Relaxed crystal structures

Y6MgNi2 (Immm), relaxed in r2SCAN:
{"group": "Immm", "cell": {"a": 9.448, "b": 9.772, "c": 10.106}, "sites": [["Y", "8l", 0, 0.2021, 0.2334], ["Y", "8m", 0.309, 0, 0.3225], ["Y", "8n", 0.2885, 0.1824, 0], ["Mg", "2a", 0, 0, 0], ["Mg", "2c", 0.5, 0.5, 0], ["Ni", "4g", 0, 0.3454, 0], ["Ni", "4j", 0.5, 0, 0.1168]]}

Co2NiBe6 (P-62m), relaxed in r2SCAN:
{"group": "P-62m", "cell": {"a": 6.348, "c": 2.287}, "sites": [["Be", "3f", 0.3077, 0, 0], ["Be", "3g", 0.6425, 0, 0.5], ["Co", "2c", "1/3", "2/3", 0], ["Ni", "1b", 0, 0, 0.5]]}

Mg2ReNi6H9 (P-31m), relaxed in r2SCAN:
{"group": "P-31m", "cell": {"a": 4.776, "c": 6.594}, "sites": [["Re", "1a", 0, 0, 0], ["Mg", "2c", "1/3", "2/3", 0], ["Ni", "6k", 0.3383, 0, 0.3465], ["H", "6k", 0.7236, 0, 0.1983], ["H", "1b", 0, 0, 0.5], ["H", "2d", "1/3", "2/3", 0.5]]}

Li2Ni6RhH9 (P-31m), relaxed in r2SCAN:
{"group": "P-31m", "cell": {"a": 4.562, "c": 6.563}, "sites": [["Rh", "1a", 0, 0, 0], ["Li", "2c", "1/3", "2/3", 0], ["Ni", "6k", 0.3397, 0, 0.3382], ["H", "6k", 0.6942, 0, 0.1953], ["H", "1b", 0, 0, 0.5], ["H", "2d", "1/3", "2/3", 0.5]]}

LiNi6RhH10 (Cmmm), relaxed in r2SCAN:
{"group": "Cmmm", "cell": {"a": 3.659, "b": 18.651, "c": 3.585}, "sites": [["Rh", "2a", 0, 0, 0], ["Li", "2c", 0.5, 0, 0.5], ["Ni", "4i", 0, 0.3896, 0], ["Ni", "4j", 0, 0.1114, 0.5], ["Ni", "4j", 0, 0.2936, 0.5], ["H", "2b", 0.5, 0, 0], ["H", "2d", 0, 0, 0.5], ["H", "4i", 0, 0.1016, 0], ["H", "4j", 0, 0.3848, 0.5], ["H", "4i", 0, 0.3036, 0], ["H", "4j", 0, 0.2037, 0.5]]}

Li2Ni6RhH9 (P-3m1), relaxed in r2SCAN:
{"group": "P-3m1", "cell": {"a": 2.696, "c": 19.246}, "sites": [["Rh", "1a", 0, 0, 0], ["Li", "2d", "1/3", "2/3", 0.1206], ["Ni", "2d", "1/3", "2/3", 0.7699], ["Ni", "2c", 0, 0, 0.3399], ["Ni", "2d", "1/3", "2/3", 0.4466], ["H", "2d", "1/3", "2/3", 0.9502], ["H", "2c", 0, 0, 0.1897], ["H", "2d", "1/3", "2/3", 0.2878], ["H", "2d", "1/3", "2/3", 0.607], ["H", "1b", 0, 0, 0.5]]}

Li2Ni6RhH9 (Immm), relaxed in r2SCAN:
{"group": "Immm", "cell": {"a": 7.837, "b": 7.916, "c": 3.798}, "sites": [["Rh", "2a", 0, 0, 0], ["Li", "4e", 0.3316, 0, 0], ["Ni", "4g", 0, 0.3406, 0], ["Ni", "8n", 0.3301, 0.3285, 0], ["H", "2c", 0.5, 0.5, 0], ["H", "4f", 0.1473, 0.5, 0], ["H", "4h", 0, 0.3055, 0.5], ["H", "8n", 0.162, 0.1851, 0]]}

NiRh2Be6 (P-3m1), relaxed in r2SCAN:
{"group": "P-3m1", "cell": {"a": 3.762, "c": 13.829}, "sites": [["Be", "1a", 0, 0, 0], ["Be", "2d", "1/3", "2/3", 0.053], ["Rh", "2d", "1/3", "2/3", 0.8862], ["Be", "2c", 0, 0, 0.1642], ["Be", "2d", "1/3", "2/3", 0.2245], ["Be", "2d", "1/3", "2/3", 0.7182], ["Rh", "2c", 0, 0, 0.3288], ["Be", "2d", "1/3", "2/3", 0.3939], ["Ni", "2d", "1/3", "2/3", 0.5533], ["Be", "1b", 0, 0, 0.5]]}

Li2Ni6IrH9 (P-31m), relaxed in r2SCAN:
{"group": "P-31m", "cell": {"a": 4.587, "c": 6.549}, "sites": [["Ir", "1a", 0, 0, 0], ["Li", "2c", "1/3", "2/3", 0], ["Ni", "6k", 0.34, 0, 0.3401], ["H", "6k", 0.7009, 0, 0.1886], ["H", "1b", 0, 0, 0.5], ["H", "2d", "1/3", "2/3", 0.5]]}

V3NiB5 (Cmcm), relaxed in r2SCAN:
{"group": "Cmcm", "cell": {"a": 3.023, "b": 33.616, "c": 2.96}, "sites": [["Ni", "4c", 0, 0.5311, 0.25], ["V", "4c", 0, 0.9202, 0.25], ["V", "4c", 0, 0.1525, 0.25], ["V", "4c", 0, 0.7746, 0.25], ["B", "4c", 0, 0.9853, 0.25], ["B", "4c", 0, 0.598, 0.25], ["B", "4c", 0, 0.3738, 0.25], ["B", "4c", 0, 0.3223, 0.25], ["B", "4c", 0, 0.7056, 0.25]]}

V3NiB5 (Cmcm), relaxed in PBEsol:
{"group": "Cmcm", "cell": {"a": 2.997, "b": 33.422, "c": 2.957}, "sites": [["V", "4c", 0, 0.5386, 0.25], ["V", "4c", 0, 0.3878, 0.25], ["V", "4c", 0, 0.1616, 0.25], ["Ni", "4c", 0, 0.7724, 0.25], ["B", "4c", 0, 0.987, 0.25], ["B", "4c", 0, 0.9355, 0.25], ["B", "4c", 0, 0.0927, 0.25], ["B", "4c", 0, 0.3193, 0.25], ["B", "4c", 0, 0.7108, 0.25]]}
